Relaxed structures from a DFT study of one Ar atom on free-standing graphene with a six-atom hole (one ring) whose 6 rim atoms are replaced by O

They can include metastable forms, forms that only their symmetry keeps from distorting, and reference structures, such as a clean host or a free molecule. Many lattices were held, and may come from another functional. Learned potentials proposed many of the starting structures, and made any amorphous part.

A sheet (1 Ar, 60 C and 6 O atoms), relaxed in r2SCAN+rVV10:
67
Lattice="14.7365 0 0 -7.3683 12.7622 0 0 0 14" pbc="T T F"
C 3.645 0.704 5.991
C 6.127 0.708 5.992
C 8.61 0.708 5.992
C 11.091 0.704 5.992
O 2.445 1.412 5.989
C 4.889 1.403 5.991
C 7.368 1.421 5.992
C 9.847 1.403 5.992
O 12.292 1.412 5.99
O 0 2.824 5.99
C 2.432 2.805 5.992
C 4.901 2.83 5.991
C 7.368 2.829 5.992
C 9.836 2.83 5.992
C 12.305 2.805 5.992
C -1.213 3.509 5.992
C 1.213 3.509 5.992
C 3.659 3.533 5.991
C 6.128 3.538 5.991
C 8.609 3.538 5.992
C 11.077 3.533 5.992
C -1.23 4.936 5.992
C 1.23 4.936 5.992
C 3.676 4.952 5.992
C 6.134 4.967 5.992
C 8.602 4.967 5.992
C 11.06 4.952 5.992
C -2.451 5.66 5.992
C 0 5.659 5.992
C 2.451 5.66 5.992
C 4.915 5.671 5.992
C 7.368 5.687 5.991
C 9.822 5.671 5.992
C -2.454 7.092 5.992
C 0 7.076 5.992
C 2.453 7.092 5.992
C 4.917 7.103 5.992
C 7.368 7.103 5.991
C 9.819 7.103 5.992
C -3.692 7.81 5.992
C -1.234 7.796 5.992
C 1.234 7.796 5.992
C 3.692 7.81 5.992
C 6.138 7.827 5.991
C 8.598 7.827 5.991
C -3.709 9.229 5.991
C -1.241 9.225 5.991
C 1.241 9.225 5.992
C 3.709 9.23 5.992
C 6.155 9.254 5.991
C 8.581 9.254 5.991
C -2.467 9.933 5.991
C 0 9.933 5.992
C 2.468 9.933 5.991
O 7.368 9.939 5.988
C -4.936 9.957 5.991
C 4.936 9.957 5.991
C 0 11.341 5.992
O -4.923 11.351 5.988
C -2.479 11.36 5.991
C 2.479 11.36 5.992
O 4.923 11.351 5.989
C -3.723 12.059 5.991
C -1.241 12.055 5.992
C 1.241 12.055 5.992
C 3.723 12.059 5.992
Ar -7.36 12.75 8.012
